Relaxed crystal structures

NbAsSeS (R-3m), relaxed in r2SCAN:
{"group": "R-3m", "cell": {"a": 3.459, "c": 54.182}, "sites": [["As", "6c", 0, 0, 0.6796], ["Se", "6c", 0, 0, 0.0791], ["Nb", "6c", 0, 0, 0.444], ["S", "6c", 0, 0, 0.1381]]}

TaAsSeS (R-3m), relaxed in r2SCAN:
{"group": "R-3m", "cell": {"a": 3.443, "c": 54.778}, "sites": [["As", "6c", 0, 0, 0.6795], ["Se", "6c", 0, 0, 0.0796], ["Ta", "6c", 0, 0, 0.4439], ["S", "6c", 0, 0, 0.1377]]}

TiAsSeS (P-3m1), relaxed in r2SCAN:
{"group": "P-3m1", "cell": {"a": 3.522, "c": 17.072}, "sites": [["As", "2d", "1/3", "2/3", 0.0405], ["Se", "2d", "2/3", "1/3", 0.2382], ["Ti", "2c", 0, 0, 0.3305], ["S", "2d", "1/3", "2/3", 0.4075]]}

Ti3As4Se2S4 (P-3m1), relaxed in r2SCAN:
{"group": "P-3m1", "cell": {"a": 3.512, "c": 27.305}, "sites": [["Ti", "1a", 0, 0, 0], ["Se", "2d", "1/3", "2/3", 0.0564], ["As", "2d", "2/3", "1/3", 0.1749], ["As", "2d", "1/3", "2/3", 0.2255], ["S", "2d", "2/3", "1/3", 0.3422], ["Ti", "2c", 0, 0, 0.3927], ["S", "2d", "1/3", "2/3", 0.4426]]}

ScHf2As3Se6 (P-31m), relaxed in r2SCAN:
{"group": "P-31m", "cell": {"a": 6.474, "c": 16.807}, "sites": [["As", "6k", 0.3334, 0, 0.039], ["Se", "6k", 0.6622, 0, 0.2156], ["Sc", "2e", 0, 0, 0.3096], ["Hf", "4h", "1/3", "2/3", 0.3108], ["Se", "6k", 0.3364, 0, 0.4025]]}

ScTi2As3Se6 (P-31m), relaxed in r2SCAN:
{"group": "P-31m", "cell": {"a": 6.307, "c": 16.555}, "sites": [["As", "6k", 0.3335, 0, 0.0404], ["Se", "6k", 0.6522, 0, 0.2199], ["Sc", "2e", 0, 0, 0.3121], ["Ti", "4h", "1/3", "2/3", 0.3134], ["Se", "6k", 0.3474, 0, 0.4036]]}

ScHf5As6Se12 (P31m), relaxed in r2SCAN:
{"group": "P31m", "cell": {"a": 6.478, "c": 16.96}, "sites": [["As", "3c", 0.3334, 0, 0.0382], ["Se", "3c", 0.6624, 0, 0.2116], ["Sc", "1a", 0, 0, 0.3043], ["Hf", "2b", "1/3", "2/3", 0.3053], ["Se", "3c", 0.3364, 0, 0.3963], ["Se", "3c", 0.6667, 0, 0.5885], ["Hf", "1a", 0, 0, 0.6801], ["Hf", "2b", "1/3", "2/3", 0.6801], ["Se", "3c", 0.3333, 0, 0.7733], ["As", "3c", 0.6666, 0, 0.9608]]}

Ti3As4Se2S4 (P-3m1), relaxed in r2SCAN:
{"group": "P-3m1", "cell": {"a": 3.509, "c": 28.453}, "sites": [["Ti", "1a", 0, 0, 0], ["S", "2d", "1/3", "2/3", 0.0481], ["S", "2d", "2/3", "1/3", 0.1589], ["Ti", "2c", 0, 0, 0.2051], ["Se", "2d", "1/3", "2/3", 0.2609], ["As", "2c", 0, 0, 0.3843], ["As", "2d", "1/3", "2/3", 0.433]]}
